Relaxed structures from a DFT study of CH4 adsorbed on hydroxylated wurtzite ZnO(0001), with 5.6 bridging OH per nm²

They can include metastable forms and reference structures, such as a clean host or a free molecule. Learned potentials proposed many of the starting structures, and made any amorphous part.

A slab (CH16O54Zn48), relaxed in r2SCAN+rVV10 with the first 54 atoms held:
119
Lattice="11.174 0 0 -5.587 9.677 0 0 0 29" pbc="T T F"
H 0.863 1.576 5
H 6.45 1.576 5
H 0.863 4.802 5
H 6.45 4.801 5
H 0.863 8.027 5
H 6.45 8.027 5
O 0.86 1.577 5.964
O 6.447 1.577 5.964
O 3.672 3.197 5.997
O 9.259 3.197 5.997
O 0.86 4.803 5.964
O 6.447 4.803 5.964
O -1.915 6.423 5.997
O 3.672 6.423 5.997
O 0.86 8.028 5.964
O 6.447 8.029 5.964
O -1.915 9.648 5.997
O 3.672 9.649 5.997
Zn 4.475 1.585 6.592
Zn 10.062 1.585 6.592
Zn 1.898 3.19 6.626
Zn 7.486 3.19 6.626
Zn -1.112 4.81 6.592
Zn 4.475 4.81 6.592
Zn -3.688 6.416 6.626
Zn 1.899 6.416 6.626
Zn -1.112 8.036 6.592
Zn 4.475 8.036 6.592
Zn -3.688 9.642 6.626
Zn 1.898 9.642 6.626
O 4.606 1.587 8.586
O 10.193 1.587 8.586
O 1.752 3.179 8.559
O 7.339 3.179 8.559
O -0.981 4.812 8.586
O 4.606 4.812 8.586
O 1.752 6.405 8.559
O 7.339 6.405 8.559
O -0.981 8.038 8.586
O 4.606 8.038 8.586
O -3.836 9.63 8.559
O 1.752 9.63 8.559
Zn 3.638 3.2 9.166
Zn 9.225 3.2 9.166
Zn -1.949 6.425 9.166
Zn 3.638 6.425 9.166
Zn -1.949 9.651 9.166
Zn 3.638 9.651 9.166
Zn 0.864 1.565 9.272
Zn 6.451 1.565 9.272
Zn 0.864 4.791 9.272
Zn 6.451 4.79 9.272
Zn 0.864 8.016 9.272
Zn 6.451 8.016 9.272
O 3.581 3.192 11.129
O 9.17 3.193 11.125
O -2.007 6.419 11.126
O 3.581 6.42 11.126
O -2.006 9.646 11.129
O 3.582 9.646 11.125
O 0.89 1.576 11.231
O 6.47 1.575 11.23
O 0.889 4.801 11.23
O 6.473 4.801 11.229
O 0.886 8.027 11.23
O 6.475 8.027 11.23
Zn 4.555 1.581 11.685
Zn 10.146 1.581 11.673
Zn -1.03 4.807 11.673
Zn 4.556 4.807 11.675
Zn -1.032 8.032 11.675
Zn 4.557 8.032 11.673
Zn 1.779 3.189 11.962
Zn 7.368 3.188 11.952
Zn 1.78 6.415 11.958
Zn 7.367 6.413 11.958
Zn -3.808 9.639 11.963
Zn 1.781 9.64 11.953
O 4.531 1.58 13.615
O 10.125 1.58 13.597
O -1.053 4.806 13.597
O 4.531 4.811 13.601
O -1.057 8.028 13.602
O 4.534 8.033 13.597
O 1.795 3.195 13.973
O 7.387 3.188 13.956
O 1.796 6.422 13.966
O 7.382 6.412 13.967
O -3.793 9.639 13.974
O 1.8 9.646 13.958
Zn 3.715 3.2 14.308
Zn 9.301 3.192 14.302
Zn -1.875 6.415 14.307
Zn 3.713 6.424 14.307
Zn -1.873 9.639 14.31
Zn 3.714 9.646 14.303
Zn 0.673 1.579 14.569
Zn 6.271 1.579 14.562
Zn 0.671 4.809 14.566
Zn 6.264 4.802 14.564
Zn 0.675 8.033 14.564
Zn 6.258 8.026 14.568
O -0.327 3.196 15.699
O 5.298 3.21 15.693
O -0.315 6.412 15.697
O 5.271 6.429 15.698
O -0.293 9.631 15.695
O 5.26 9.645 15.7
H -0.476 3.184 16.648
H 5.172 3.251 16.645
H -0.448 6.396 16.649
H 5.138 6.449 16.649
H -0.416 9.59 16.647
H 5.106 9.656 16.649
H 3.493 1.579 16.779
H 1.99 2.516 16.948
H 1.942 0.741 17.01
C 2.524 1.624 17.276
H 2.666 1.658 18.356

A slab (CH16O54Zn48), relaxed in r2SCAN+rVV10 with the first 54 atoms held:
119
Lattice="11.174 0 0 -5.587 9.677 0 0 0 29" pbc="T T F"
H 0.863 1.576 5
H 6.45 1.576 5
H 0.863 4.802 5
H 6.45 4.801 5
H 0.863 8.027 5
H 6.45 8.027 5
O 0.86 1.577 5.964
O 6.447 1.577 5.964
O 3.672 3.197 5.997
O 9.259 3.197 5.997
O 0.86 4.803 5.964
O 6.447 4.803 5.964
O -1.915 6.423 5.997
O 3.672 6.423 5.997
O 0.86 8.028 5.964
O 6.447 8.029 5.964
O -1.915 9.648 5.997
O 3.672 9.649 5.997
Zn 4.475 1.585 6.592
Zn 10.062 1.585 6.592
Zn 1.898 3.19 6.626
Zn 7.486 3.19 6.626
Zn -1.112 4.81 6.592
Zn 4.475 4.81 6.592
Zn -3.688 6.416 6.626
Zn 1.899 6.416 6.626
Zn -1.112 8.036 6.592
Zn 4.475 8.036 6.592
Zn -3.688 9.642 6.626
Zn 1.898 9.642 6.626
O 4.606 1.587 8.586
O 10.193 1.587 8.586
O 1.752 3.179 8.559
O 7.339 3.179 8.559
O -0.981 4.812 8.586
O 4.606 4.812 8.586
O 1.752 6.405 8.559
O 7.339 6.405 8.559
O -0.981 8.038 8.586
O 4.606 8.038 8.586
O -3.836 9.63 8.559
O 1.752 9.63 8.559
Zn 3.638 3.2 9.166
Zn 9.225 3.2 9.166
Zn -1.949 6.425 9.166
Zn 3.638 6.425 9.166
Zn -1.949 9.651 9.166
Zn 3.638 9.651 9.166
Zn 0.864 1.565 9.272
Zn 6.451 1.565 9.272
Zn 0.864 4.791 9.272
Zn 6.451 4.79 9.272
Zn 0.864 8.016 9.272
Zn 6.451 8.016 9.272
O 3.581 3.194 11.126
O 9.168 3.193 11.126
O -2.006 6.42 11.128
O 3.582 6.419 11.126
O -2.006 9.644 11.128
O 3.582 9.644 11.126
O 0.888 1.575 11.23
O 6.473 1.575 11.23
O 0.886 4.801 11.23
O 6.475 4.801 11.23
O 0.885 8.026 11.23
O 6.476 8.026 11.231
Zn 4.556 1.581 11.675
Zn 10.144 1.581 11.674
Zn -1.031 4.806 11.675
Zn 4.557 4.806 11.674
Zn -1.031 8.032 11.68
Zn 4.558 8.032 11.673
Zn 1.78 3.189 11.957
Zn 7.367 3.187 11.957
Zn 1.78 6.414 11.955
Zn 7.367 6.413 11.96
Zn -3.807 9.64 11.96
Zn 1.78 9.639 11.955
O 4.531 1.583 13.601
O 10.12 1.58 13.598
O -1.056 4.803 13.601
O 4.533 4.807 13.599
O -1.053 8.032 13.608
O 4.534 8.032 13.598
O 1.795 3.193 13.966
O 7.382 3.187 13.966
O 1.798 6.418 13.961
O 7.384 6.413 13.971
O -3.791 9.644 13.971
O 1.798 9.639 13.961
Zn 3.712 3.196 14.306
Zn 9.299 3.191 14.306
Zn -1.871 6.417 14.307
Zn 3.713 6.42 14.305
Zn -1.871 9.647 14.308
Zn 3.713 9.644 14.305
Zn 0.672 1.582 14.566
Zn 6.261 1.576 14.565
Zn 0.674 4.805 14.565
Zn 6.259 4.8 14.566
Zn 0.68 8.029 14.565
Zn 6.259 8.029 14.563
O -0.314 3.189 15.697
O 5.272 3.2 15.697
O -0.3 6.41 15.694
O 5.266 6.419 15.697
O 5.265 9.648 15.698
O -0.3 9.656 15.694
H 5.152 0.011 16.645
H -0.447 3.18 16.649
H 5.14 3.216 16.649
H -0.438 6.387 16.644
H 5.13 6.434 16.648
H 5.128 9.64 16.648
H -3.426 7.143 16.793
H -3.444 8.921 16.802
C -3.135 8.032 17.354
H -2.055 8.043 17.482
H -3.627 8.022 18.326

A slab (CH16O54Zn48), relaxed in r2SCAN+rVV10 with the first 54 atoms held:
119
Lattice="11.174 0 0 -5.587 9.677 0 0 0 29" pbc="T T F"
H 0.863 1.576 5
H 6.45 1.576 5
H 0.863 4.802 5
H 6.45 4.801 5
H 0.863 8.027 5
H 6.45 8.027 5
O 0.86 1.577 5.964
O 6.447 1.577 5.964
O 3.672 3.197 5.997
O 9.259 3.197 5.997
O 0.86 4.803 5.964
O 6.447 4.803 5.964
O -1.915 6.423 5.997
O 3.672 6.423 5.997
O 0.86 8.028 5.964
O 6.447 8.029 5.964
O -1.915 9.648 5.997
O 3.672 9.649 5.997
Zn 4.475 1.585 6.592
Zn 10.062 1.585 6.592
Zn 1.898 3.19 6.626
Zn 7.486 3.19 6.626
Zn -1.112 4.81 6.592
Zn 4.475 4.81 6.592
Zn -3.688 6.416 6.626
Zn 1.899 6.416 6.626
Zn -1.112 8.036 6.592
Zn 4.475 8.036 6.592
Zn -3.688 9.642 6.626
Zn 1.898 9.642 6.626
O 4.606 1.587 8.586
O 10.193 1.587 8.586
O 1.752 3.179 8.559
O 7.339 3.179 8.559
O -0.981 4.812 8.586
O 4.606 4.812 8.586
O 1.752 6.405 8.559
O 7.339 6.405 8.559
O -0.981 8.038 8.586
O 4.606 8.038 8.586
O -3.836 9.63 8.559
O 1.752 9.63 8.559
Zn 3.638 3.2 9.166
Zn 9.225 3.2 9.166
Zn -1.949 6.425 9.166
Zn 3.638 6.425 9.166
Zn -1.949 9.651 9.166
Zn 3.638 9.651 9.166
Zn 0.864 1.565 9.272
Zn 6.451 1.565 9.272
Zn 0.864 4.791 9.272
Zn 6.451 4.79 9.272
Zn 0.864 8.016 9.272
Zn 6.451 8.016 9.272
O 3.581 3.193 11.127
O 9.169 3.193 11.126
O -2.005 6.418 11.126
O 3.581 6.418 11.127
O -2.006 9.644 11.126
O 3.581 9.645 11.126
O 0.888 1.575 11.23
O 6.474 1.575 11.23
O 0.889 4.801 11.231
O 6.473 4.8 11.23
O 0.888 8.026 11.23
O 6.474 8.026 11.23
Zn 4.556 1.58 11.675
Zn 10.144 1.581 11.674
Zn -1.029 4.806 11.674
Zn 4.556 4.806 11.677
Zn -1.03 8.031 11.674
Zn 4.556 8.032 11.675
Zn 1.78 3.187 11.96
Zn 7.367 3.188 11.956
Zn 1.78 6.414 11.96
Zn 7.367 6.413 11.956
Zn -3.807 9.639 11.957
Zn 1.78 9.639 11.957
O 4.533 1.577 13.601
O 10.121 1.579 13.6
O -1.054 4.805 13.6
O 4.534 4.805 13.604
O -1.053 8.03 13.6
O 4.533 8.032 13.601
O 1.798 3.188 13.97
O 7.385 3.19 13.963
O 1.797 6.417 13.97
O 7.384 6.414 13.963
O -3.79 9.639 13.966
O 1.797 9.643 13.966
Zn 3.717 3.191 14.306
Zn 9.3 3.192 14.306
Zn -1.874 6.417 14.306
Zn 3.717 6.419 14.306
Zn -1.873 9.642 14.306
Zn 3.714 9.645 14.306
Zn 0.673 1.575 14.566
Zn 6.262 1.578 14.566
Zn 0.672 4.803 14.566
Zn 6.265 4.803 14.566
Zn 0.673 8.031 14.565
Zn 6.262 8.028 14.566
O -0.318 3.191 15.697
O 5.283 3.187 15.694
O -0.318 6.419 15.697
O 5.283 6.424 15.695
O -0.312 9.641 15.697
O 5.275 9.647 15.697
H -0.451 3.203 16.649
H 5.142 3.179 16.644
H -0.452 6.412 16.649
H 5.143 6.438 16.645
H -0.444 9.637 16.648
H 5.143 9.655 16.648
H 2.256 3.912 16.769
H 2.243 5.691 16.777
C 2.447 4.8 17.372
H 3.487 4.807 17.692
H 1.793 4.792 18.243
